Relaxed crystal structures

UCuSn (P63/mmc), relaxed in r2SCAN:
{"group": "P6_3/mmc", "cell": {"a": 4.56, "c": 7.568}, "sites": [["U", "2a", 0, 0, 0], ["Cu", "2c", "1/3", "2/3", 0.25], ["Sn", "2d", "1/3", "2/3", 0.75]]}

PdCuSn (P63/mmc), relaxed in r2SCAN:
{"group": "P6_3/mmc", "cell": {"a": 4.421, "c": 5.641}, "sites": [["Pd", "2a", 0, 0, 0], ["Cu", "2c", "1/3", "2/3", 0.25], ["Sn", "2d", "1/3", "2/3", 0.75]]}

ThCuSn (P63/mmc), relaxed in r2SCAN:
{"group": "P6_3/mmc", "cell": {"a": 4.422, "c": 8.422}, "sites": [["Th", "2a", 0, 0, 0], ["Cu", "2c", "1/3", "2/3", 0.25], ["Sn", "2d", "1/3", "2/3", 0.75]]}

ThCuSn (I41md), relaxed in PBE:
{"group": "I4_1md", "cell": {"a": 4.325, "c": 15.451}, "sites": [["Th", "4a", 0, 0, 0], ["Cu", "4a", 0, 0, 0.5802], ["Sn", "4a", 0, 0, 0.4153]]}

PuCuSn (Pnma), relaxed in r2SCAN:
{"group": "Pnma", "cell": {"a": 7.464, "b": 4.606, "c": 7.746}, "sites": [["Pu", "4c", -0.0103, 0.25, 0.7122], ["Cu", "4c", 0.1857, 0.25, 0.0813], ["Sn", "4c", 0.2933, 0.25, 0.4093]]}

AcCuSn (P-6m2), relaxed in r2SCAN:
{"group": "P-6m2", "cell": {"a": 4.552, "c": 4.58}, "sites": [["Ac", "1a", 0, 0, 0], ["Cu", "1d", "1/3", "2/3", 0.5], ["Sn", "1f", "2/3", "1/3", 0.5]]}

AcCuSn (I41md), relaxed in r2SCAN:
{"group": "I4_1md", "cell": {"a": 4.561, "c": 15.788}, "sites": [["Ac", "4a", 0, 0, 0], ["Cu", "4a", 0, 0, 0.5857], ["Sn", "4a", 0, 0, 0.4179]]}

AcCuSn (P63/mmc), relaxed in r2SCAN:
{"group": "P6_3/mmc", "cell": {"a": 4.591, "c": 18.012}, "sites": [["Ac", "2a", 0, 0, 0], ["Ac", "2b", 0, 0, 0.25], ["Cu", "4f", "1/3", "2/3", 0.1253], ["Sn", "4f", "1/3", "2/3", 0.624]]}

AcCuSn (P42mc), relaxed in r2SCAN:
{"group": "P4_2mc", "cell": {"a": 4.554, "c": 15.831}, "sites": [["Ac", "2b", 0.5, 0.5, 0], ["Ac", "2c", 0, 0.5, 0.2495], ["Cu", "2a", 0, 0, 0.0833], ["Sn", "2a", 0, 0, 0.9161], ["Cu", "2c", 0, 0.5, 0.8336], ["Sn", "2c", 0, 0.5, 0.667]]}
